Relaxed structures: amorphous SiO2/HfO2 with an oxide layer of 75% Tl and 25% Sn

Each slab has the added oxide between SiO2 below and HfO2 above. Learned potentials melted, quenched and relaxed it. DFT then relaxed only its middle, for up to 12 steps.

A slab (Hf24O103Si24Sn2Tl6), relaxed in r2SCAN:
159
Lattice="10.5 0 0 0 10.5 0 0 0 29" pbc="T T F"
O 1.223 1.496 5.221
O 0.797 4.043 5.213
O 8.543 4.627 5.189
O 10.306 6.548 5.212
O 3.434 2.932 5.505
O 5.775 4.204 5.45
O 0.224 9.252 5.549
Si 10.056 5 5.694
Si 1.808 2.898 5.83
Si 1.114 0.074 6.002
Si 7.151 4.893 6.013
O 6.842 6.506 6.046
O 2.092 7.518 6.042
Si 0.482 7.724 6.094
O 2.669 10.062 6.055
Si 4.738 3.371 6.408
O 4.549 8.046 6.351
Si 3.081 8.616 6.689
Si 5.918 7.465 6.983
O 5.706 2.26 7.178
O 10.038 4.964 7.325
O 0.391 0.531 7.37
O 1.788 3.089 7.467
O 7.397 4.171 7.46
O 6.677 8.809 7.464
O 8.363 1.619 7.555
O 4.088 4.281 7.604
O 0.072 7.45 7.669
Si 7.131 2.637 7.945
Si 9.507 0.617 8.178
Si 2.647 4.184 8.339
O 1.87 5.605 8.329
Si 0.286 5.98 8.35
O 5.611 6.534 8.275
O 2.691 8.867 8.255
O 8.942 9.605 8.282
Si 7.537 9.067 8.81
O 4.207 1.304 9.425
O 10.044 1.427 9.536
O 6.811 2.479 9.539
O 7.659 7.583 9.485
O 6.35 9.991 9.481
O 2.816 3.745 9.84
O 10.211 5.707 9.828
Si 6.322 6.675 9.767
Si 2.427 8.931 9.858
O 1 9.677 10.124
Si 5.022 0.05 10.156
Si 3.403 2.356 10.377
O 6.81 5.221 10.402
O 3.775 9.594 10.524
O 2.206 7.553 10.721
O 2.066 1.656 10.936
Si 0.413 1.81 10.861
O 5.443 7.381 10.891
O 8.763 9.524 10.858
Si 6.161 2.34 11.014
O 0.144 3.384 11.203
O 4.639 2.955 11.289
Si 10.312 4.973 11.27
Si 10.275 9.686 11.268
O 5.785 0.794 11.441
Si 7.324 4.803 11.904
O 10.48 0.693 11.977
O 7.146 3.141 12.005
O 8.908 5.122 12.046
Tl 4.193 5.656 12.104
Si 1.416 7.363 12.142
O 0.875 5.826 12.16
O 0.24 8.476 12.3
Tl 7.007 8.745 12.382
O 6.551 5.448 13.126
O 2.393 7.571 13.404
Tl 3.693 1.965 13.897
O 4.017 9.346 14.476
Tl 7.86 2.263 14.637
Si 3.36 7.848 14.688
O 4.348 6.551 14.789
O 5.801 1.208 14.899
Tl 7.799 6.566 14.877
Tl 1.065 10.426 15.508
O 3.142 3.676 15.894
Sn 5.104 10.206 15.92
O 6.299 3.976 16.08
Hf 4.631 5.016 16.095
O 2.523 8.013 16.066
O 6.374 8.73 16.169
O 3.991 0.97 17.2
O 4.946 6.378 17.546
O 0.951 1.66 17.568
O 8.216 1.833 17.738
Sn 2.754 2.763 17.669
O 8.318 4.327 17.915
O 8.181 7.022 17.853
O 0.958 9.506 17.89
Hf 6.617 3.168 17.952
O 4.532 3.855 18.034
O 1.158 4.134 17.968
O 0.909 6.97 17.956
O 4.525 9.152 17.965
O 8.179 9.509 18.019
Hf 2.594 8.212 18.056
Hf 6.457 8.188 18.139
Hf 9.908 3.002 18.282
Hf 9.806 8.167 18.436
O 6.136 1.476 19.086
Hf 4.477 0.275 19.288
Hf 8.018 0.444 19.346
Hf 1.077 0.424 19.387
O 2.844 1.598 19.392
Hf 4.593 5.477 19.409
Hf 1.178 5.561 19.434
Hf 8.103 5.686 19.443
O 2.974 6.777 19.389
O 6.325 6.761 19.647
O 9.855 1.562 19.663
O 6.45 4.219 19.759
O 2.735 9.554 19.805
O 6.326 9.556 19.809
O 9.903 4.272 19.886
O 2.851 4.366 19.943
O 9.803 6.799 19.862
O 9.877 9.562 19.915
O 1.087 0.203 21.525
O 4.593 0.2 21.52
O 8.098 0.2 21.52
O 1.097 5.456 21.534
O 4.603 5.455 21.525
O 8.097 5.453 21.529
O 1.094 2.929 21.723
O 4.597 2.927 21.711
O 8.097 2.925 21.72
O 1.092 8.175 21.726
O 4.593 8.175 21.719
O 8.097 8.172 21.721
Hf 2.848 4.045 22.009
Hf 6.347 4.044 22.008
Hf 9.845 4.045 22.015
Hf 2.843 9.292 22.008
Hf 6.346 9.289 22.003
Hf 9.843 9.292 22.009
Hf 1.093 1.457 23.11
Hf 4.595 1.457 23.102
Hf 8.094 1.452 23.106
Hf 1.094 6.708 23.119
Hf 4.596 6.706 23.112
Hf 8.095 6.705 23.116
O 2.843 0.165 23.476
O 6.346 0.161 23.472
O 9.841 0.162 23.483
O 2.848 2.605 23.532
O 6.342 2.603 23.532
O 9.842 2.604 23.54
O 2.853 5.414 23.484
O 6.346 5.411 23.485
O 9.844 5.413 23.491
O 2.844 7.857 23.54
O 6.344 7.854 23.535
O 9.842 7.856 23.544

A slab (Hf24O103Si24Sn2Tl6), relaxed in r2SCAN:
159
Lattice="10.5 0 0 0 10.5 0 0 0 29" pbc="T T F"
O 4.267 8.167 5.144
O 5.078 5.465 5.198
O 4.216 2.88 5.273
O 3.462 0.288 5.387
O 9.48 2.924 5.585
O 6.843 3.628 5.637
O 1.594 2.156 5.667
Si 5.203 6.975 5.823
O 1.657 8.867 5.783
Si 3.172 1.799 5.944
Si 5.261 3.991 5.898
O 6.788 7.422 5.926
Si 3.259 9.254 5.895
O 10.28 0.239 6.02
O 8.656 5.58 6.107
Si 0.085 1.847 6.216
Si 8.335 3.964 6.211
O 9.494 8.159 6.156
Si 0.212 9.227 6.507
Si 8.275 7.118 6.588
O 7.249 0.422 7.086
O 4.516 6.729 7.263
O 4.916 3.97 7.51
O 3.715 9.208 7.465
O 3.427 1.845 7.555
O 0.013 2.103 7.817
O 8.313 3.641 7.792
O 0.502 9.185 8.125
O 8.092 7.309 8.208
Si 3.869 7.798 8.263
Si 6.897 0.815 8.518
Si 4.4 2.756 8.483
Si 9.313 2.744 8.685
O 2.362 7.375 8.691
O 5.733 1.923 8.878
O 10.468 6.828 9.233
Si 1.005 8.079 9.158
O 8.247 1.551 9.315
Si 8.887 6.97 9.556
O 4.751 7.799 9.625
O 6.511 10.143 9.648
O 3.629 2.967 9.9
O 8.151 5.656 10.132
O 9.756 3.242 10.174
O 1.149 8.966 10.51
O 1.999 0.945 10.642
O 8.948 8.001 10.861
Si 3.326 1.79 10.976
Si 5.953 10.43 11.112
O 4.523 0.72 11.219
Si 4.944 7.533 11.191
Si 0.94 10.39 11.251
O 9.984 0.504 11.41
Sn 8.643 2.03 11.362
Si 7.43 5.487 11.565
O 6.001 6.345 11.565
O 5.534 8.959 11.817
O 7.229 3.915 11.853
O 3.455 7.205 11.85
O 7.017 0.858 11.955
O 0.617 6.931 12.196
Si 9.562 7.45 12.277
O 3.153 2.484 12.424
O 2.147 4.921 12.436
Si 2.14 6.531 12.632
O 8.487 6.247 12.655
O 1.405 9.953 12.819
O 8.898 2.481 13.347
Si 2.362 3.579 13.317
O 9.62 8.618 13.426
Tl 6.102 2.669 13.567
O 0.955 2.847 13.792
Tl 3.71 9.602 13.873
Si 0.309 9.597 14.006
O 2.439 6.972 14.16
Si 10.094 2.129 14.375
O 10.162 0.498 14.484
O 3.281 3.897 14.581
Tl 4.79 5.727 14.602
Tl 8.62 4.983 15.217
O 1.072 8.989 15.276
Tl 7.481 0.183 15.674
O 9.79 2.596 15.9
Hf 1.822 7.283 16.139
Tl 2.301 2.395 16.192
O 0.243 6.092 16.194
O 3.512 6.204 16.57
O 3.036 8.398 17.715
O 8.591 0.549 17.835
O 5.879 0.721 17.837
O 0.579 0.677 17.934
O 5.908 4.112 17.866
O 8.672 4.304 17.89
O 0.66 7.817 17.944
O 0.664 4.127 17.966
O 5.675 7.688 17.957
O 8.644 7.761 17.962
Hf 9.969 2.473 18.079
O 3.423 3.989 18.053
O 3.433 0.749 18.16
Hf 4.697 5.789 18.15
Hf 10.045 5.948 18.168
Hf 4.679 9.493 18.348
Hf 9.962 9.471 18.365
Hf 4.765 2.428 18.47
Hf 7.381 4.232 19.435
Hf 7.268 7.651 19.436
Sn 1.976 0.735 19.543
Hf 7.345 0.691 19.457
Hf 2.038 4.182 19.492
Hf 2.107 7.799 19.472
O 6.23 5.902 19.646
O 0.994 5.999 19.613
O 0.928 2.438 19.701
O 6.24 9.466 19.697
O 6.235 2.436 19.8
O 8.751 2.422 19.781
O 3.505 6.071 19.774
O 0.94 9.491 19.828
O 8.745 5.956 19.908
O 3.492 2.483 20.032
O 3.552 9.358 20.002
O 8.755 9.516 19.953
O 2.361 0.716 21.596
O 7.611 0.713 21.596
O 2.361 4.214 21.598
O 7.609 4.216 21.598
O 2.361 7.715 21.595
O 7.611 7.711 21.595
O 4.889 0.716 21.797
O 10.141 0.712 21.796
O 4.889 4.218 21.796
O 10.139 4.21 21.797
O 4.89 7.716 21.794
O 10.14 7.713 21.793
Hf 3.779 2.466 22.08
Hf 9.028 2.461 22.082
Hf 3.778 5.967 22.081
Hf 9.029 5.962 22.08
Hf 3.778 9.465 22.081
Hf 9.029 9.464 22.08
Hf 1.117 0.711 23.183
Hf 6.364 0.714 23.183
Hf 1.115 4.21 23.183
Hf 6.364 4.215 23.184
Hf 1.114 7.711 23.182
Hf 6.366 7.714 23.182
O 2.412 2.463 23.554
O 5.218 2.467 23.609
O 7.659 2.463 23.552
O 10.471 2.461 23.608
O 2.413 5.965 23.554
O 5.221 5.968 23.608
O 7.663 5.966 23.555
O 10.472 5.962 23.605
O 2.412 9.463 23.554
O 5.22 9.464 23.607
O 7.661 9.466 23.552
O 10.471 9.462 23.607

A slab (Hf24O103Si24Sn2Tl6), relaxed in r2SCAN:
159
Lattice="10.5 0 0 0 10.5 0 0 0 29" pbc="T T F"
O 6.141 0.869 5.155
O 5.346 5.989 5.334
O 4.824 8.987 5.276
O 8.602 1.873 5.442
O 6.362 3.542 5.382
O 3.577 0.885 5.776
Si 7.016 2.098 5.782
Si 4.957 0.007 5.883
O 0.947 1.643 5.916
O 10.083 3.88 5.905
Si 5.143 7.518 5.943
O 1.465 5.712 6.01
O 9.335 6.486 5.966
Si 9.977 2.309 6.251
Si 5.979 4.816 6.312
O 6.708 7.78 6.424
Si 10.425 5.354 6.462
Si 2.174 0.802 6.596
O 1.809 9.721 6.568
Si 7.979 6.825 6.842
O 3.753 7.246 6.806
O 7.331 5.355 7.031
Si 2.366 6.455 7.161
O 6.782 2.084 7.395
O 5.356 10.391 7.481
O 5.014 4.557 7.592
O 1.222 7.476 7.706
O 9.706 1.882 7.798
Si 1.21 9.049 7.915
O 10.347 5.186 8.077
O 2.41 1.189 8.192
O 8.545 7.534 8.161
O 10.334 9.829 8.191
Si 6.513 0.741 8.252
O 2.702 5.34 8.287
O 7.905 10.429 8.271
Si 9.359 0.531 8.632
Si 4.13 4.897 8.909
O 2.186 9.282 9.173
O 6.691 6.543 9.536
Si 2.504 0.302 9.597
O 6.118 1.322 9.682
Si 0.016 5.434 9.652
Si 8.13 7.234 9.685
O 4.205 3.644 9.952
O 4.362 6.099 9.976
O 9.376 0.936 10.195
O 0.217 3.934 10.249
O 9.116 6.058 10.222
O 3.92 0.201 10.332
O 1.128 6.378 10.347
Tl 7.731 3.569 10.621
O 7.951 8.525 10.637
O 1.399 0.763 10.671
Si 5.675 6.496 10.806
Si 5.26 0.818 10.961
Si 10.465 0.895 11.409
O 5.499 7.955 11.476
Si 3.966 3.405 11.586
O 2.375 3.1 11.651
Si 0.859 3.62 11.72
O 6.262 10.363 11.748
O 6.471 5.542 11.85
Si 6.833 8.854 11.826
O 4.845 2.059 11.882
Si 1.196 6.525 11.989
O 10.468 2.335 12.209
O 2.684 6.964 12.363
O 10.064 10.215 12.401
O 0.784 5.009 12.549
O 0.081 7.576 12.517
O 4.324 4.398 12.761
O 7.452 8.534 13.222
Si 0.141 8.994 13.346
O 1.679 9.367 13.613
Sn 5.961 5.117 13.771
Sn 3.276 8.107 13.857
Tl 2.516 1.367 14.28
O 4.277 9.709 14.304
O 6.789 3.373 14.377
O 4.781 6.647 14.367
O 7.499 6.103 14.718
O 9.775 8.871 14.701
Hf 7.954 8.053 15.097
O 4.59 1.595 15.472
O 2.605 7.468 15.579
Tl 9.485 1.976 15.798
O 6.507 8.968 15.935
O 2.696 4.62 16.03
O 9.674 4.642 16.008
Hf 6.034 2.75 16.117
Hf 5.003 10.186 16.142
O 5.656 4.786 16.25
Hf 3.962 6.123 16.209
Hf 7.886 5.248 16.605
Hf 0.971 4.66 16.911
Tl 1.097 9.005 16.919
O 8.314 7.203 16.987
O 6.497 0.932 17.079
O 0.701 2.683 17.406
O 7.676 3.275 17.398
O 0.756 6.577 17.547
O 3.773 9.701 17.6
O 4.414 7.094 17.816
Tl 3.961 2.007 18.465
O 8.232 9.507 18.612
O 7.434 5.517 18.655
O 1.829 4.586 18.896
Hf 7.104 0.557 18.993
Hf 7.858 7.619 19.005
O 9.883 4.585 19.318
Hf 4.283 8.501 19.266
Hf 0.676 2.883 19.392
Tl 4.583 4.966 19.448
Hf 7.99 3.74 19.458
Hf 0.821 6.285 19.464
O 5.531 10.142 19.46
O 9.297 2.082 19.793
O 6.426 2.352 19.799
O 2.32 1.931 19.939
O 9.568 7.236 19.903
O 2.528 7.39 19.878
O 5.989 7.509 19.877
O 7.753 8.737 21.549
O 0.752 3.487 21.557
O 4.246 3.489 21.555
O 7.754 3.486 21.553
O 0.751 8.736 21.552
O 4.246 8.739 21.552
O 0.755 0.96 21.746
O 4.254 0.964 21.745
O 7.755 0.962 21.747
O 0.756 6.209 21.747
O 4.253 6.213 21.746
O 7.756 6.211 21.741
Hf 2.503 2.081 22.039
Hf 6.005 2.079 22.038
Hf 9.506 2.078 22.039
Hf 2.504 7.33 22.038
Hf 6.006 7.328 22.033
Hf 9.506 7.328 22.034
Hf 0.755 4.743 23.14
Hf 4.254 4.746 23.138
Hf 7.756 4.745 23.134
Hf 0.754 9.992 23.136
Hf 4.253 9.995 23.136
Hf 7.755 9.991 23.134
O 2.503 3.453 23.511
O 6.003 3.454 23.506
O 9.505 3.451 23.509
O 2.502 8.703 23.507
O 6.004 8.702 23.501
O 9.503 8.7 23.504
O 2.505 0.645 23.565
O 6.004 0.643 23.564
O 9.505 0.641 23.566
O 2.507 5.896 23.568
O 6.007 5.894 23.561
O 9.503 5.894 23.563

A slab (Hf24O103Si24Sn2Tl6), relaxed in r2SCAN:
159
Lattice="10.5 0 0 0 10.5 0 0 0 29" pbc="T T F"
O 1.266 4.502 5.154
O 9.204 5.132 5.331
O 0.423 7.21 5.263
O 2.024 1.841 5.48
O 6.231 4.824 5.519
O 1.295 9.807 5.548
O 7.524 7.031 5.588
Si 0.225 5.643 5.719
O 9.134 9.117 5.702
O 6.347 9.361 5.669
O 3.734 3.728 5.863
Si 7.704 5.474 5.926
Si 2.143 3.384 5.983
Si 0.193 8.676 5.988
Si 7.675 8.526 6.149
O 3.873 10.435 6.071
Si 2.305 0.413 6.213
Si 4.957 4.532 6.548
Si 5.14 9.681 6.745
O 4.251 5.845 7.186
O 0.579 5.734 7.313
O 1.551 3.405 7.525
O 7.866 5.01 7.474
O 4.654 8.32 7.484
O 0.396 8.59 7.579
O 2.048 0.667 7.797
O 5.615 3.677 7.765
O 7.579 8.41 7.775
O 5.914 10.472 7.946
O 7.849 2.363 8.214
Si 7.139 3.821 8.294
Si 4.088 7.032 8.274
Si 1.022 4.642 8.437
O 2.556 7.418 8.624
Si 7.001 9.549 8.769
Si 1.189 8.236 8.927
O 8.209 0.024 9.225
Si 2.301 0.423 9.385
O 10.201 4.673 9.411
O 2.207 4.924 9.525
Si 7.794 1.53 9.625
O 4.868 6.613 9.614
O 3.9 0.323 9.658
O 0.085 7.369 9.732
O 7.121 4.258 9.84
O 1.568 9.537 9.78
O 6.236 1.584 10.125
O 6.414 8.895 10.11
O 1.758 1.518 10.44
Si 10.09 5.992 10.39
Si 4.888 1.002 10.752
O 8.727 2.034 10.816
O 8.6 6.114 10.969
Si 2.119 5.048 11.162
Si 7.448 4.983 11.231
Si 4.809 6.493 11.231
O 4.059 2.124 11.567
O 0.713 5.78 11.565
O 3.416 5.829 11.676
Si 6.113 9.01 11.716
Si 2.425 2.106 11.825
O 6.072 5.629 11.76
O 1.997 3.646 11.877
O 5.289 10.425 11.9
O 4.92 7.913 11.97
Si 8.596 2.459 12.405
O 7.992 3.986 12.365
O 7.305 8.887 12.726
O 10.097 2.327 12.944
O 2.09 1.432 13.234
O 7.61 1.499 13.237
Tl 10.242 7.034 13.744
Tl 9.089 10.135 13.753
Tl 5.478 1.184 14.184
O 2.015 7.121 14.369
Sn 0.818 2.551 14.498
O 2.181 3.962 14.71
Tl 2.506 9.534 15.022
Tl 6.044 7.939 15.149
O 9.764 3.749 15.213
Tl 6.2 4.256 15.448
Hf 2.474 5.682 15.542
O 0.839 1.164 15.887
O 8.218 5.916 15.987
O 4.396 6.069 15.984
Si 9.548 4.981 16.188
O 0.488 5.808 16.302
O 6.109 2.246 17.75
O 2.552 7.51 17.669
O 6.144 7.494 17.736
O 2.713 2.258 17.774
O 9.3 4.684 17.785
O 2.596 5.025 17.767
O 9.448 10.147 17.8
O 2.713 10.267 17.762
O 6.088 10.257 17.807
Hf 0.867 1.088 17.93
O 9.531 2.12 17.87
O 6.115 4.981 17.855
O 9.641 7.302 18.026
Hf 4.407 6.312 18.068
Hf 7.841 1.009 18.234
Hf 4.371 1.088 18.223
Hf 7.812 6.311 18.174
Sn 0.938 6.401 18.268
Hf 2.623 3.638 19.297
Hf 6.094 8.905 19.323
Hf 2.606 8.966 19.305
Hf 9.582 3.51 19.398
Hf 6.108 3.64 19.36
Hf 9.611 8.902 19.354
O 0.89 2.531 19.471
O 4.337 7.821 19.481
O 7.807 7.815 19.592
O 4.374 2.521 19.651
O 7.804 2.475 19.671
O 0.778 5.025 19.734
O 4.335 5.057 19.747
O 0.929 7.841 19.694
O 0.847 10.335 19.694
O 7.838 5.049 19.812
O 4.351 10.338 19.815
O 7.816 10.315 19.836
O 2.59 3.928 21.464
O 6.093 3.92 21.467
O 9.589 3.923 21.464
O 2.585 9.174 21.464
O 6.091 9.171 21.469
O 9.581 9.174 21.467
O 2.588 6.451 21.649
O 2.59 1.198 21.665
O 6.09 1.195 21.672
O 9.588 1.199 21.668
O 6.087 6.444 21.657
O 9.585 6.448 21.654
Hf 0.836 5.333 21.942
Hf 4.336 5.331 21.947
Hf 7.837 5.329 21.947
Hf 0.837 0.084 21.953
Hf 4.338 0.084 21.959
Hf 7.839 0.081 21.96
Hf 2.59 2.67 23.05
Hf 2.586 7.914 23.043
Hf 6.088 7.912 23.047
Hf 9.586 7.913 23.046
Hf 6.092 2.666 23.054
Hf 9.592 2.669 23.052
O 0.839 3.959 23.415
O 4.337 3.958 23.419
O 7.842 3.957 23.422
O 0.833 9.203 23.418
O 4.333 9.202 23.422
O 7.835 9.201 23.427
O 0.841 1.518 23.481
O 4.339 1.518 23.486
O 7.841 1.516 23.488
O 0.838 6.763 23.469
O 4.334 6.762 23.473
O 7.837 6.76 23.474

A slab (Hf24O103Si24Sn2Tl6), relaxed in r2SCAN:
159
Lattice="10.5 0 0 0 10.5 0 0 0 29" pbc="T T F"
O 4.432 2.27 5.069
O 1.666 3.479 5.186
O 6.175 0.134 5.355
O 9.395 3.806 5.414
O 7.003 2.709 5.487
O 8.606 9.774 5.738
Si 5.783 1.675 5.796
Si 3.135 2.977 5.802
O 7.207 5.324 6.029
O 6.801 7.912 6.011
Si 0.353 3.848 6.138
Si 7.929 3.869 6.14
O 0.163 8.031 6.061
Si 7.053 9.508 6.181
O 0.58 0.2 6.295
O 3.737 4.37 6.367
O 2.503 6.864 6.514
Si 10.016 9.482 6.478
O 2.725 1.775 6.808
O 0.433 5.36 6.754
Si 6.63 6.561 6.916
Si 0.928 6.899 6.967
Si 3.577 5.791 7.113
O 5.041 6.431 7.205
Si 1.262 1.297 7.298
O 0.365 2.667 7.284
O 5.627 1.62 7.431
O 8.175 3.65 7.727
O 6.676 9.743 7.754
O 9.646 9.429 8.046
O 7.392 6.573 8.361
Si 6.426 0.661 8.489
O 2.892 5.455 8.545
O 0.65 7.372 8.523
O 1.536 0.612 8.726
O 7.923 1.244 8.751
Si 8.134 2.817 9.136
Si 10.209 8.485 9.233
Si 7.362 7.306 9.819
O 5.653 0.657 9.899
O 9.436 3.189 10.008
Si 3.283 5.907 10.038
O 3.906 7.366 9.971
O 8.875 7.949 10.003
O 6.176 8.425 9.974
O 3.405 9.779 10.032
Si 1.889 10.382 10.127
O 6.894 2.942 10.249
O 0.69 9.242 10.282
O 4.427 4.88 10.525
Si 4.602 8.707 10.489
Si 6.013 1.79 11.034
O 7.236 6.166 10.953
O 2.07 5.944 11.092
O 1.702 0.868 11.386
O 4.684 2.512 11.58
Si 9.725 3.345 11.614
O 0.678 3.983 11.818
Si 4.575 4.089 11.913
O 4.78 8.892 12.073
O 6.617 0.962 12.303
O 9.861 1.863 12.279
O 8.559 4.264 12.291
Si 1.762 5.019 12.419
Si 7.346 5.367 12.369
Tl 8.745 9.452 12.468
O 5.922 4.599 12.663
Si 0.779 1.115 12.755
O 3.23 4.33 12.776
Tl 2.108 8.343 13.165
O 0.378 10.193 13.395
Sn 5.439 10.242 13.381
O 7.597 6.41 13.569
O 1.275 5.813 13.694
O 1.575 1.966 13.874
O 3.83 0.308 14.176
O 6.629 9.119 14.437
Sn 6.507 7.226 15.144
Tl 10.052 5.062 15.278
Hf 2.267 0.85 15.425
Tl 3.133 4.591 15.685
O 2.07 9.3 15.7
Tl 9.541 9.531 15.94
O 3.579 7.109 16.39
O 0.558 1.186 16.461
O 0.821 7.03 16.454
Si 2.181 7.931 16.521
O 3.458 1.874 16.586
O 5.538 5.411 18.224
O 9.356 5.427 18.235
O 5.712 8.001 18.18
O 9.286 8.021 18.187
O 2.191 8.222 18.156
O 5.787 0.208 18.303
O 9.071 0.158 18.292
O 5.843 2.712 18.277
O 9.076 2.676 18.275
O 2.234 5.56 18.346
Hf 0.251 1.379 18.416
Hf 4.147 1.451 18.428
O 2.222 0.498 18.468
Hf 4.053 6.801 18.527
Tl 7.478 6.754 18.468
Hf 0.418 6.794 18.577
Hf 7.444 1.547 18.779
O 0.708 3.061 19.496
O 3.766 3.042 19.628
Hf 5.713 4.139 19.777
Hf 9.22 4.114 19.769
Hf 5.736 9.337 19.824
Hf 2.23 9.518 19.844
Hf 2.226 4.309 19.899
Hf 9.196 9.312 19.855
O 0.516 8.245 20.023
O 3.933 8.256 19.965
O 7.47 8.295 20.133
O 0.377 0.282 20.248
O 7.468 2.977 20.187
O 7.467 5.418 20.241
O 4.024 0.279 20.27
O 7.46 0.277 20.339
O 0.431 5.508 20.298
O 4.005 5.536 20.297
O 2.214 4.361 21.956
O 5.713 4.363 21.954
O 9.223 4.362 21.956
O 2.215 9.611 21.955
O 5.717 9.615 21.955
O 9.223 9.611 21.956
O 5.712 1.642 22.148
O 2.215 1.639 22.151
O 9.212 1.639 22.153
O 2.211 6.889 22.155
O 5.711 6.891 22.152
O 9.209 6.888 22.154
Hf 0.463 0.526 22.439
Hf 3.963 0.527 22.439
Hf 7.461 0.529 22.44
Hf 0.461 5.776 22.442
Hf 3.961 5.778 22.441
Hf 7.46 5.778 22.442
Hf 2.215 3.112 23.54
Hf 5.712 3.113 23.539
Hf 9.216 3.113 23.54
Hf 2.212 8.363 23.541
Hf 5.712 8.364 23.54
Hf 9.213 8.362 23.541
O 0.465 4.407 23.915
O 3.962 4.409 23.913
O 7.463 4.407 23.911
O 0.464 9.656 23.913
O 3.962 9.658 23.912
O 7.464 9.658 23.91
O 0.464 1.966 23.963
O 3.964 1.967 23.965
O 7.46 1.968 23.964
O 0.46 7.216 23.965
O 3.963 7.218 23.966
O 7.458 7.217 23.968

A slab (Hf24O103Si24Sn2Tl6), relaxed in r2SCAN:
159
Lattice="10.5 0 0 0 10.5 0 0 0 29" pbc="T T F"
O 7.487 4.775 5.149
O 4.785 4.361 5.259
O 6.222 2.207 5.422
O 2.153 3.563 5.619
O 9.976 4.324 5.583
O 9.567 6.902 5.614
Si 6.265 3.812 5.708
O 1.538 8.068 5.835
O 0.274 1.742 5.908
Si 8.825 5.439 5.912
O 9.984 9.557 6.003
O 6.051 10.086 5.981
O 8.296 1.01 6.075
Si 3.409 4.463 6.141
Si 0.625 3.317 6.153
O 2.889 5.972 6.163
O 4.306 8.141 6.239
Si 6.728 1.001 6.405
Si 10.488 8.053 6.353
Si 9.77 0.587 6.496
Si 2.859 7.511 6.603
Si 5.507 8.925 6.985
O 6.395 3.799 7.328
O 8.242 5.737 7.399
O 6.797 7.999 7.423
O 0.604 3.731 7.707
O 3.838 4.085 7.676
O 6.477 1.127 8.033
O 0.049 7.833 8.004
O 9.853 0.628 8.103
Si 7.15 6.618 8.216
O 2.609 7.785 8.187
Si 5.287 4.387 8.338
O 4.895 9.647 8.303
O 5.663 5.964 8.404
Si 1.266 8.212 9.03
Si 5.981 0.047 9.112
O 1.434 1.828 9.232
Si 1.17 3.411 9.223
O 1.328 9.797 9.269
Si 0.368 0.597 9.402
O 7.301 9.72 9.597
O 7.62 7.033 9.694
O 5.165 3.762 9.824
O 2.511 4.051 9.901
Tl 8.181 2.394 10.152
O 10.48 3.945 10.194
O 5.273 0.811 10.291
O 0.928 7.539 10.482
Si 7.594 8.426 10.536
O 10.089 0.781 10.768
Si 3.836 3.802 10.799
O 3.728 7.868 11.148
O 9.033 8.429 11.235
O 6.385 8.499 11.62
O 3.834 2.412 11.667
O 4.058 5.16 11.698
Si 10.296 7.494 11.676
Si 5.006 1.222 11.838
Si 10.25 4.327 11.779
O 9.902 5.926 11.855
Si 4.852 8.655 12.111
Si 3.605 6.623 12.253
O 9.072 3.454 12.375
O 4.497 10.221 12.433
O 6.253 1.836 12.578
O 1.189 4.013 12.551
Tl 1.183 0.935 12.833
Tl 6.772 4.591 12.967
O 2.207 6.376 13.022
O 0.154 8.095 13.144
O 4.658 7.449 13.249
Tl 8.4 1.145 13.346
Si 1.754 4.967 13.759
O 3.004 4.415 14.556
O 0.405 5.274 14.662
Sn 10.412 7.273 14.935
O 5.868 3.985 15.29
O 8.323 2.711 15.401
Tl 3.486 8.874 15.537
O 8.703 7.452 15.759
O 1.048 2.475 15.869
Sn 4.17 4.827 16.115
O 1.373 7.605 16.117
Si 7.179 3.617 16.183
Hf 10.054 3.75 16.155
O 4.785 6.698 16.154
O 8.219 4.868 16.422
Tl 8.366 10.349 16.351
O 3.741 3.26 17.294
O 0.135 0.079 17.566
O 6.178 0.26 17.613
O 6.637 2.952 17.566
O 10.417 5.38 17.56
Hf 1.31 1.669 17.74
Hf 8.343 6.618 17.684
O 3.168 0.661 17.815
O 3.048 5.648 17.772
O 9.989 2.801 17.851
O 3.203 8.221 17.877
O 6.47 5.597 17.98
Hf 4.926 1.75 18.113
O 6.955 8.083 18.137
Hf 1.392 7.034 18.161
Hf 4.998 7.056 18.235
O 9.882 7.892 18.335
O 1.57 3.161 19.197
Hf 3.199 4.348 19.346
Hf 3.14 9.676 19.337
Hf 6.553 9.735 19.29
Hf 10.295 9.658 19.318
Hf 6.79 4.189 19.418
Hf 10.14 4.208 19.371
O 4.949 3.185 19.59
O 8.517 5.732 19.613
O 1.482 8.462 19.612
O 4.904 8.555 19.628
O 8.425 10.43 19.676
O 1.397 0.501 19.784
O 4.902 0.561 19.815
O 8.425 3.217 19.779
O 1.403 5.69 19.793
O 4.74 5.801 19.825
O 3.161 4.588 21.457
O 6.663 4.585 21.456
O 10.158 4.587 21.455
O 3.165 9.838 21.462
O 6.659 9.836 21.455
O 10.16 9.835 21.458
O 6.661 7.113 21.65
O 3.161 1.865 21.654
O 6.659 1.864 21.654
O 10.16 1.862 21.652
O 3.161 7.116 21.652
O 10.161 7.114 21.652
Hf 1.41 0.752 21.943
Hf 4.91 0.75 21.943
Hf 8.409 0.751 21.94
Hf 1.41 6.003 21.939
Hf 4.911 6.001 21.938
Hf 8.41 6.001 21.939
Hf 3.16 3.338 23.042
Hf 6.66 3.338 23.043
Hf 10.159 3.339 23.04
Hf 3.162 8.587 23.044
Hf 6.661 8.588 23.04
Hf 10.161 8.588 23.043
O 1.407 4.635 23.413
O 4.912 4.633 23.414
O 8.411 4.635 23.416
O 1.41 9.883 23.418
O 4.914 9.883 23.42
O 8.408 9.884 23.415
O 1.41 2.193 23.467
O 4.908 2.192 23.469
O 8.411 2.193 23.465
O 1.412 7.442 23.466
O 4.912 7.44 23.465
O 8.411 7.442 23.464
